Relaxed structures: Cmcm TaB(111) on Pm-3m Ba3SnO(100)

6 cells of TaB(111) on 4 of Ba3SnO(100), with [11-2] along [010]; the film is strained by +0.1% and −3.2% in the plane and +0.8% along its normal. The learned potential PET-MAD placed the film on the substrate, for up to three pairs of terminations. DFT then relaxed up to 6 Å on each side of the interface, with the rest of the substrate held and the rest of the film rigid, and the same atoms of each slab alone.

The interface (72 B, 36 Ba, 12 O, 12 Sn and 72 Ta atoms), relaxed in r2SCAN+rVV10:
204
Lattice="5.4378 0 0 0 21.751 0 0 0 40.96" pbc="T T F"
Ba 5.429 2.716 6.616
Ba 2.715 5.43 6.61
Ba 5.429 8.153 6.616
Ba 2.715 10.868 6.61
Ba 5.429 13.591 6.616
Ba 2.715 16.306 6.61
Ba 5.429 19.029 6.616
Ba 2.715 21.744 6.61
O 2.716 2.717 6.788
O 2.716 8.155 6.788
O 2.716 13.592 6.788
O 2.716 19.03 6.788
Sn 5.433 5.436 9.155
Sn 5.433 10.873 9.155
Sn 5.433 16.311 9.155
Sn 5.433 21.749 9.155
Ba 2.713 2.712 9.344
Ba 2.713 8.15 9.344
Ba 2.713 13.588 9.344
Ba 2.713 19.025 9.344
Ba 2.719 0 12.07
Ba 0 2.719 12.07
O 2.719 2.719 12.07
Ba 2.719 5.438 12.07
Ba 0 8.157 12.07
O 2.719 8.157 12.07
Ba 2.719 10.875 12.07
Ba 0 13.594 12.07
O 2.719 13.594 12.07
Ba 2.719 16.313 12.07
Ba 0 19.032 12.07
O 2.719 19.032 12.07
Sn 0 0 14.789
Ba 2.719 2.719 14.789
Sn 0 5.438 14.789
Ba 2.719 8.157 14.789
Sn 0 10.875 14.789
Ba 2.719 13.594 14.789
Sn 0 16.313 14.789
Ba 2.719 19.032 14.789
O 2.735 13.536 17.349
Ba 5.393 2.742 17.412
Ba 5.343 8.1 17.401
Ba 0.089 13.535 17.422
Ba 2.708 16.325 17.392
O 2.761 19.068 17.448
O 2.69 2.644 17.463
O 2.645 8.191 17.471
Ba 0.03 19.041 17.511
Ba 2.744 10.881 17.586
Ba 2.732 21.738 17.641
Ba 2.694 5.437 17.698
Ba 3.175 13.902 20.027
Sn 0.237 16.263 20.047
Sn 5.384 5.391 20.142
Ba 2.152 8.326 20.207
Ba 2.486 2.87 20.312
Ba 2.852 18.566 20.278
Sn 5.365 11.156 20.485
Sn 5.407 21.594 20.793
B 0.814 10.48 22.618
B 0.733 17.884 22.626
B 3.474 21.456 22.6
B 0.746 3.313 22.691
Ta 1.586 5.53 22.706
B 3.45 6.987 22.677
B 3.401 14.177 22.742
Ta 4.327 16.373 22.729
Ta 4.348 1.881 22.787
Ta 4.359 9.134 22.777
Ta 1.57 12.723 22.773
Ta 1.572 20.048 22.818
Ta 1.592 1.134 23.243
B 2.429 3.364 23.249
Ta 4.321 4.783 23.174
Ta 4.285 11.999 23.219
Ta 1.586 15.641 23.176
B 2.434 17.871 23.214
B 5.143 7.006 23.278
Ta 1.624 8.349 23.342
B 2.451 10.566 23.256
B 5.111 14.224 23.279
Ta 4.326 19.279 23.27
B 5.122 21.506 23.41
B 5.234 1.094 24.808
B 2.52 4.719 24.766
B 5.224 8.338 24.819
B 2.508 11.965 24.799
B 5.231 15.587 24.778
B 2.517 19.216 24.806
Ta 0.62 3.332 24.979
Ta 3.335 6.93 24.999
Ta 0.622 10.56 24.965
Ta 3.326 14.187 24.996
Ta 0.623 17.807 24.969
Ta 3.338 21.438 24.981
Ta 3.355 2.563 25.409
Ta 0.632 6.179 25.413
Ta 3.356 9.812 25.421
Ta 0.627 13.432 25.404
Ta 3.352 17.06 25.4
Ta 0.641 20.687 25.424
B 1.454 1.173 25.598
B 4.172 4.778 25.577
B 1.451 8.406 25.637
B 4.171 12.033 25.592
B 1.451 15.65 25.569
B 4.174 19.279 25.61
B 1.551 2.484 27
B 4.27 6.108 27.004
B 1.545 9.738 27.005
B 4.272 13.357 27.004
B 1.546 16.985 26.997
B 4.266 20.612 27.003
Ta 5.081 1.094 27.18
Ta 2.364 4.717 27.18
Ta 5.077 8.346 27.189
Ta 2.36 11.968 27.178
Ta 5.083 15.594 27.175
Ta 2.361 19.216 27.183
Ta 2.382 0.333 27.638
Ta 5.101 3.958 27.638
Ta 2.382 7.583 27.638
Ta 5.101 11.208 27.638
Ta 2.382 14.833 27.638
Ta 5.101 18.459 27.638
B 3.203 2.561 27.82
B 0.484 6.186 27.82
B 3.203 9.812 27.82
B 0.484 13.437 27.82
B 3.203 17.062 27.82
B 0.484 20.687 27.82
B 0.568 0.249 29.205
B 3.287 3.874 29.205
B 0.568 7.499 29.205
B 3.287 11.124 29.205
B 0.568 14.75 29.205
B 3.287 18.375 29.205
Ta 1.387 2.479 29.387
Ta 4.106 6.104 29.387
Ta 1.387 9.729 29.387
Ta 4.106 13.354 29.387
Ta 1.387 16.98 29.387
Ta 4.106 20.605 29.387
Ta 4.129 1.726 29.846
Ta 1.41 5.351 29.846
Ta 4.129 8.976 29.846
Ta 1.41 12.601 29.846
Ta 4.129 16.226 29.846
Ta 1.41 19.852 29.846
B 2.228 0.33 30.02
B 4.947 3.955 30.02
B 2.228 7.581 30.02
B 4.947 11.206 30.02
B 2.228 14.831 30.02
B 4.947 18.456 30.02
B 2.324 1.657 31.415
B 5.043 5.282 31.415
B 2.324 8.908 31.415
B 5.043 12.533 31.415
B 2.324 16.158 31.415
B 5.043 19.783 31.415
Ta 0.427 0.258 31.605
Ta 3.146 3.883 31.605
Ta 0.427 7.508 31.605
Ta 3.146 11.134 31.605
Ta 0.427 14.759 31.605
Ta 3.146 18.384 31.605
Ta 0.448 3.131 32.028
Ta 3.167 6.757 32.028
Ta 0.448 10.382 32.028
Ta 3.167 14.007 32.028
Ta 0.448 17.632 32.028
Ta 3.167 21.257 32.028
B 3.992 1.73 32.226
B 1.273 5.355 32.226
B 3.992 8.98 32.226
B 1.273 12.606 32.226
B 3.992 16.231 32.226
B 1.273 19.856 32.226
Ta 2.186 1.679 33.752
B 4.084 3.073 33.777
Ta 4.905 5.304 33.752
B 1.365 6.698 33.777
Ta 2.186 8.929 33.752
B 4.084 10.323 33.777
Ta 4.905 12.554 33.752
B 1.365 13.948 33.777
Ta 2.186 16.18 33.752
B 4.084 17.574 33.777
Ta 4.905 19.805 33.752
B 1.365 21.199 33.777
Ta 4.901 0.925 34.227
Ta 2.183 4.55 34.227
Ta 4.901 8.175 34.227
Ta 2.183 11.8 34.227
Ta 4.901 15.425 34.227
Ta 2.183 19.051 34.227
B 0.34 3.117 34.366
B 3.059 6.743 34.366
B 0.34 10.368 34.366
B 3.059 13.993 34.366
B 0.34 17.618 34.366
B 3.059 21.243 34.366

The strained slab of Cmcm TaB(111) alone (72 B and 72 Ta atoms), relaxed in r2SCAN+rVV10:
144
Lattice="5.4378 0 0 0 21.751 0 0 0 25.6" pbc="T T F"
B 0.744 3.278 6.93
B 3.462 6.903 6.93
B 0.744 10.528 6.93
B 3.462 14.153 6.93
B 0.744 17.779 6.93
B 3.463 21.404 6.93
Ta 4.349 1.854 7.074
Ta 1.63 5.479 7.074
Ta 4.349 9.104 7.074
Ta 1.63 12.73 7.074
Ta 4.349 16.355 7.074
Ta 1.63 19.98 7.074
B 2.447 3.299 7.429
B 5.166 6.925 7.429
B 2.447 10.55 7.429
B 5.166 14.175 7.429
B 2.447 17.8 7.429
B 5.166 21.425 7.43
Ta 1.61 1.101 7.56
Ta 4.329 4.726 7.561
Ta 1.61 8.351 7.56
Ta 4.329 11.977 7.561
Ta 1.61 15.602 7.56
Ta 4.329 19.227 7.561
B 5.245 1.088 9.096
B 2.526 4.713 9.096
B 5.245 8.338 9.096
B 2.526 11.964 9.096
B 5.245 15.589 9.096
B 2.526 19.214 9.096
Ta 0.633 3.301 9.264
Ta 3.351 6.926 9.264
Ta 0.633 10.552 9.264
Ta 3.351 14.177 9.264
Ta 0.633 17.802 9.264
Ta 3.351 21.427 9.264
Ta 3.366 2.554 9.693
Ta 0.647 6.179 9.693
Ta 3.366 9.804 9.693
Ta 0.647 13.429 9.693
Ta 3.366 17.055 9.693
Ta 0.647 20.68 9.693
B 1.467 1.149 9.895
B 4.186 4.774 9.895
B 1.467 8.399 9.895
B 4.186 12.025 9.895
B 1.467 15.65 9.895
B 4.186 19.275 9.895
B 1.562 2.48 11.289
B 4.281 6.105 11.289
B 1.562 9.731 11.289
B 4.281 13.356 11.289
B 1.562 16.981 11.289
B 4.281 20.606 11.289
Ta 5.088 1.09 11.47
Ta 2.37 4.715 11.47
Ta 5.088 8.341 11.47
Ta 2.37 11.966 11.47
Ta 5.088 15.591 11.47
Ta 2.37 19.216 11.47
Ta 2.393 0.329 11.926
Ta 5.111 3.954 11.926
Ta 2.393 7.579 11.926
Ta 5.111 11.204 11.926
Ta 2.393 14.829 11.926
Ta 5.111 18.454 11.926
B 3.214 2.557 12.108
B 0.495 6.182 12.108
B 3.214 9.807 12.108
B 0.495 13.432 12.108
B 3.214 17.058 12.108
B 0.495 20.683 12.108
B 0.579 0.245 13.493
B 3.297 3.87 13.493
B 0.579 7.495 13.493
B 3.297 11.12 13.493
B 0.579 14.745 13.493
B 3.297 18.37 13.493
Ta 1.398 2.475 13.675
Ta 4.117 6.1 13.675
Ta 1.398 9.725 13.675
Ta 4.117 13.35 13.675
Ta 1.398 16.975 13.675
Ta 4.117 20.601 13.675
Ta 4.139 1.722 14.134
Ta 1.42 5.347 14.134
Ta 4.139 8.972 14.134
Ta 1.42 12.597 14.134
Ta 4.139 16.222 14.134
Ta 1.42 19.848 14.134
B 2.239 0.326 14.308
B 4.958 3.951 14.308
B 2.239 7.576 14.308
B 4.958 11.202 14.308
B 2.239 14.827 14.308
B 4.958 18.452 14.308
B 2.334 1.653 15.703
B 5.053 5.278 15.703
B 2.334 8.903 15.703
B 5.053 12.528 15.703
B 2.334 16.154 15.703
B 5.053 19.779 15.703
Ta 0.438 0.254 15.893
Ta 3.157 3.879 15.893
Ta 0.438 7.504 15.893
Ta 3.157 11.129 15.893
Ta 0.438 14.755 15.893
Ta 3.157 18.38 15.893
Ta 0.459 3.127 16.316
Ta 3.178 6.752 16.316
Ta 0.459 10.377 16.316
Ta 3.178 14.003 16.316
Ta 0.459 17.628 16.316
Ta 3.178 21.253 16.316
B 4.003 1.726 16.514
B 1.284 5.351 16.514
B 4.003 8.976 16.514
B 1.284 12.601 16.514
B 4.003 16.227 16.514
B 1.284 19.852 16.514
Ta 2.196 1.675 18.04
Ta 4.915 5.3 18.04
Ta 2.196 8.925 18.04
Ta 4.915 12.55 18.04
Ta 2.196 16.175 18.04
Ta 4.915 19.801 18.04
B 4.095 3.069 18.065
B 1.376 6.694 18.065
B 4.095 10.319 18.065
B 1.376 13.944 18.065
B 4.095 17.57 18.065
B 1.376 21.195 18.065
Ta 4.912 0.921 18.515
Ta 2.193 4.546 18.515
Ta 4.912 8.171 18.515
Ta 2.193 11.796 18.515
Ta 4.912 15.421 18.515
Ta 2.193 19.046 18.515
B 0.351 3.113 18.654
B 3.069 6.738 18.654
B 0.351 10.364 18.654
B 3.069 13.989 18.654
B 0.351 17.614 18.654
B 3.069 21.239 18.654

The interface (72 B, 36 Ba, 12 O, 12 Sn and 72 Ta atoms), relaxed in r2SCAN+rVV10:
204
Lattice="5.4378 0 0 0 21.751 0 0 0 43.2" pbc="T T F"
Ba 2.71 2.722 7.418
Ba 2.71 8.16 7.418
Ba 2.71 13.598 7.418
Ba 2.71 19.035 7.418
Sn 5.427 0.01 7.892
Sn 5.427 5.447 7.892
Sn 5.427 10.885 7.892
Sn 5.427 16.323 7.892
O 2.702 2.726 10.158
O 2.702 8.164 10.158
O 2.702 13.602 10.158
O 2.702 19.039 10.158
Ba 2.711 0.006 10.311
Ba 5.436 2.728 10.311
Ba 2.711 5.444 10.311
Ba 5.436 8.166 10.311
Ba 2.711 10.882 10.311
Ba 5.436 13.604 10.311
Ba 2.711 16.32 10.311
Ba 5.436 19.041 10.311
Sn 0 0 13.015
Ba 2.719 2.719 13.015
Sn 0 5.438 13.015
Ba 2.719 8.157 13.015
Sn 0 10.875 13.015
Ba 2.719 13.594 13.015
Sn 0 16.313 13.015
Ba 2.719 19.032 13.015
Ba 2.719 0 15.734
Ba 0 2.719 15.734
O 2.719 2.719 15.734
Ba 2.719 5.438 15.734
Ba 0 8.157 15.734
O 2.719 8.157 15.734
Ba 2.719 10.875 15.734
Ba 0 13.594 15.734
O 2.719 13.594 15.734
Ba 2.719 16.313 15.734
Ba 0 19.032 15.734
O 2.719 19.032 15.734
Ba 2.754 13.552 18.344
Ba 2.674 8.193 18.436
Sn 0.024 16.294 18.415
Ba 2.739 19.089 18.393
Sn 0.009 0.038 18.47
Ba 2.681 2.672 18.511
Sn 5.432 10.871 18.497
Sn 5.429 5.49 18.669
O 2.7 13.747 20.763
O 2.615 18.756 20.801
Ba 2.961 16.261 21.107
Ba 0.101 13.843 21.163
Ba 2.773 11.312 21.293
Ba 0.154 18.584 21.311
Ba 2.91 21.208 21.399
Ba 5.415 2.569 21.495
Ba 5.361 8.702 21.51
Ba 2.734 5.953 21.588
O 2.528 8.652 21.945
O 2.437 1.922 22.006
Ta 2.466 1.708 23.954
Ta 2.501 8.807 23.98
B 1.587 13.884 24.036
B 4.341 3.083 24.145
B 1.565 6.64 24.141
B 4.338 10.284 24.051
B 4.277 17.569 24.06
B 1.562 21.203 24.084
Ta 5.191 5.231 24.253
Ta 5.211 12.437 24.26
Ta 2.471 16.096 24.304
Ta 5.181 19.777 24.291
B 3.307 13.877 24.496
B 0.595 10.244 24.592
B 0.569 17.58 24.583
B 3.273 21.255 24.617
Ta 5.174 0.877 24.711
B 0.577 3.069 24.681
Ta 2.455 4.488 24.742
B 3.283 6.683 24.651
Ta 5.185 8.069 24.737
Ta 2.452 11.705 24.698
Ta 5.164 15.354 24.657
Ta 2.449 19.005 24.674
B 3.366 0.849 26.205
B 3.368 8.086 26.223
B 0.654 4.458 26.272
B 0.67 11.702 26.266
B 3.386 15.358 26.282
B 0.663 18.976 26.258
Ta 4.194 3.042 26.425
Ta 1.482 6.681 26.437
Ta 4.21 10.277 26.391
Ta 1.5 13.919 26.403
Ta 4.211 17.558 26.412
Ta 1.48 21.199 26.413
Ta 4.213 5.929 26.85
Ta 1.504 9.543 26.849
Ta 4.221 13.172 26.836
Ta 1.493 16.804 26.84
Ta 4.205 20.443 26.842
Ta 1.496 2.3 26.865
B 5.032 0.9 27.048
B 2.328 11.76 27.035
B 5.047 15.391 27.021
B 2.32 19.03 27.029
B 2.315 4.521 27.06
B 5.034 8.142 27.055
B 5.134 2.223 28.442
B 5.135 9.476 28.436
B 2.418 13.102 28.439
B 5.135 16.737 28.447
B 2.412 20.363 28.443
B 2.414 5.855 28.45
Ta 3.223 0.837 28.624
Ta 0.504 4.458 28.63
Ta 3.224 8.089 28.625
Ta 0.508 11.712 28.614
Ta 3.23 15.339 28.619
Ta 0.508 18.968 28.619
Ta 0.527 0.076 29.078
Ta 3.246 3.702 29.078
Ta 0.527 7.327 29.078
Ta 3.246 10.952 29.078
Ta 0.527 14.577 29.078
Ta 3.246 18.202 29.078
B 1.348 2.305 29.259
B 4.067 5.93 29.259
B 1.348 9.555 29.259
B 4.067 13.18 29.259
B 1.348 16.805 29.259
B 4.067 20.431 29.259
B 1.432 3.618 30.645
B 4.151 7.243 30.645
B 1.432 10.868 30.645
B 4.151 14.493 30.645
B 1.432 18.118 30.645
B 4.151 21.743 30.645
Ta 4.97 2.223 30.826
Ta 2.251 5.848 30.826
Ta 4.97 9.473 30.826
Ta 2.251 13.098 30.826
Ta 4.97 16.723 30.826
Ta 2.251 20.348 30.826
Ta 2.274 1.469 31.285
Ta 4.992 5.095 31.285
Ta 2.274 8.72 31.285
Ta 4.992 12.345 31.285
Ta 2.274 15.97 31.285
Ta 4.992 19.595 31.285
B 0.373 0.074 31.46
B 3.092 3.699 31.46
B 0.373 7.324 31.46
B 3.092 10.949 31.46
B 0.373 14.575 31.46
B 3.092 18.2 31.46
B 0.469 1.401 32.854
B 3.188 5.026 32.854
B 0.469 8.651 32.854
B 3.188 12.276 32.854
B 0.469 15.902 32.854
B 3.188 19.527 32.854
Ta 4.01 0.002 33.044
Ta 1.291 3.627 33.044
Ta 4.01 7.252 33.044
Ta 1.291 10.877 33.044
Ta 4.01 14.502 33.044
Ta 1.291 18.128 33.044
Ta 4.031 2.875 33.467
Ta 1.312 6.5 33.467
Ta 4.031 10.125 33.467
Ta 1.312 13.751 33.467
Ta 4.031 17.376 33.467
Ta 1.312 21.001 33.467
B 2.137 1.474 33.666
B 4.856 5.099 33.666
B 2.137 8.724 33.666
B 4.856 12.349 33.666
B 2.137 15.974 33.666
B 4.856 19.6 33.666
Ta 0.331 1.423 35.192
B 2.229 2.817 35.216
Ta 3.05 5.048 35.192
B 4.948 6.442 35.216
Ta 0.331 8.673 35.192
B 2.229 10.067 35.216
Ta 3.05 12.298 35.192
B 4.948 13.692 35.216
Ta 0.331 15.923 35.192
B 2.229 17.317 35.216
Ta 3.05 19.548 35.192
B 4.948 20.942 35.216
Ta 3.046 0.668 35.667
Ta 0.328 4.293 35.667
Ta 3.046 7.919 35.667
Ta 0.328 11.544 35.667
Ta 3.046 15.169 35.667
Ta 0.328 18.794 35.667
B 3.923 2.861 35.805
B 1.204 6.486 35.805
B 3.923 10.111 35.805
B 1.204 13.736 35.805
B 3.923 17.362 35.805
B 1.204 20.987 35.805
